Relaxed surfaces of AuScS2 (R-3m)

Miller indices refer to the conventional cell with roughly a = 3.7 Å, c = 22.6 Å. A slab's termination, or an adsorbate's site, needn't be the most stable one. Unless it was free, the lattice is the bulk crystal's, which may come from another functional.

A (01-15) slab (12 Au, 24 S and 12 Sc atoms), relaxed in r2SCAN:
48
Lattice="7.5849 0 0 1.8962 9.1279 0 0 0 30.6694" pbc="T T F"
S 3.78 5.406 8.49
S 7.6 5.297 8.552
S 7.582 2.036 8.675
S 3.801 2 8.815
Sc 1.973 3.746 9.043
Sc 5.614 3.766 9.039
Au 1.84 8.857 8.966
Au 7.638 7.047 10.04
Au 3.735 7.113 10.014
Sc 7.581 1.526 11.273
Sc 3.794 1.567 11.274
S 7.552 8.903 11.448
S 1.876 3.301 11.48
S 5.708 3.308 11.474
S 3.82 8.924 11.458
Au 1.862 5.15 12.816
Au 5.723 5.149 12.819
S 3.795 1.409 13.924
S 7.581 1.407 13.903
Sc 3.794 8.806 14.041
Sc 7.583 8.8 14.035
S 1.897 7.044 14.083
S 5.687 7.041 14.089
Au 7.577 3.23 15.31
Au 3.801 3.208 15.359
Sc 1.895 6.76 16.629
Sc 5.69 6.766 16.635
S 3.792 8.522 16.586
S 7.586 8.525 16.58
S 7.582 5.029 16.746
S 3.796 5.031 16.767
Au 1.93 1.288 17.854
Au 5.654 1.289 17.851
S 1.917 3.137 19.19
S 5.669 3.13 19.195
S 1.869 6.642 19.211
S 5.722 6.663 19.222
Sc 3.796 4.912 19.396
Sc 7.583 4.871 19.395
Au 5.635 8.519 20.63
Au 1.954 8.452 20.656
Sc 1.819 2.692 21.627
Sc 5.764 2.672 21.63
Au 3.849 6.709 21.703
S 7.576 4.438 21.854
S 3.796 4.402 21.995
S 3.777 1.141 22.118
S 7.598 1.032 22.18
